Relaxed point defects in Pt2Si (I4/mmm)

Each is one defect in a periodic cell, named by the atoms that it adds and removes. Nearby atoms may have rearranged, and its site needn't be the most stable one. Unless it was free, the lattice is the bulk crystal's, which may come from another functional.

One interstitial Co atom (CoPt54Si27, net moment 1.2 μB), relaxed in r2SCAN with the lattice free:
82
Lattice="-11.8216 0 0 5.9108 5.9108 9.0066 0 23.6431 18.0132" pbc="T T T"
Pt -7.904 1.948 1.505
Pt -3.916 1.948 1.505
Pt -5.91 3.921 4.447
Pt -9.87 3.914 4.46
Pt -1.949 3.914 4.46
Si -7.913 3.905 5.929
Si -3.907 3.905 5.929
Si 0.001 3.967 6.016
Si 0.001 7.849 6.016
Pt -7.898 5.908 7.356
Pt -3.921 5.908 7.356
Pt -5.91 7.897 7.356
Pt 0.001 5.908 7.485
Pt -9.846 7.883 7.485
Pt -1.973 7.883 7.485
Pt 0.001 9.831 7.615
Si -5.91 5.908 8.787
Si -1.94 5.908 8.955
Si 1.942 5.908 8.955
Si -2.002 9.816 9.042
Si 2.004 9.816 9.042
Si -5.91 9.878 8.955
Pt -5.91 7.868 10.294
Pt -3.959 9.825 10.511
Pt 0.001 9.832 10.524
Pt 3.961 9.825 10.511
Pt -5.91 11.819 10.493
Pt -1.986 11.819 10.524
Pt 1.988 11.819 10.524
Pt 0.001 13.806 10.524
Si -7.853 11.819 11.989
Si -3.966 11.819 11.989
Si 0.001 11.819 11.989
Pt -5.91 11.819 13.485
Pt -1.986 11.819 13.454
Pt 1.988 11.819 13.454
Pt -7.86 13.813 13.466
Pt -3.959 13.813 13.466
Pt 0.001 13.806 13.454
Pt -9.826 15.779 13.466
Pt -1.993 15.779 13.466
Pt -5.91 15.77 13.683
Pt -7.87 17.73 13.683
Pt -3.95 17.73 13.683
Si -2.002 13.822 14.936
Si 2.004 13.822 14.936
Si -1.94 17.73 15.023
Si 1.942 17.73 15.023
Si -5.91 17.73 15.19
Pt -1.973 15.755 16.492
Pt 1.976 15.755 16.492
Pt 0.001 17.73 16.492
Pt -9.846 19.705 16.492
Pt -1.973 19.705 16.492
Pt -3.921 17.73 16.621
Pt 3.924 17.73 16.621
Pt -5.91 19.718 16.621
Si -3.907 19.733 18.048
Si 0.001 19.671 17.961
Si 3.909 19.733 18.048
Pt 0.001 21.681 19.301
Pt -9.86 23.641 19.301
Pt -1.959 23.641 19.301
Pt -1.949 19.724 19.518
Pt 1.952 19.724 19.518
Pt -3.916 21.69 19.518
Pt 3.918 21.69 19.518
Pt -5.91 23.641 19.499
Si -5.91 21.697 20.995
Si -1.869 21.77 20.995
Si 1.872 21.77 20.995
Co 0.001 23.641 20.995
Si -1.869 25.511 20.995
Si 1.872 25.511 20.995
Si -5.91 25.584 20.995
Pt -5.91 23.641 22.491
Pt -7.904 25.591 22.473
Pt -3.916 25.591 22.473
Pt 0.001 25.601 22.69
Pt -5.91 27.563 25.37
Pt -1.973 27.577 25.499
Pt 1.976 27.577 25.499
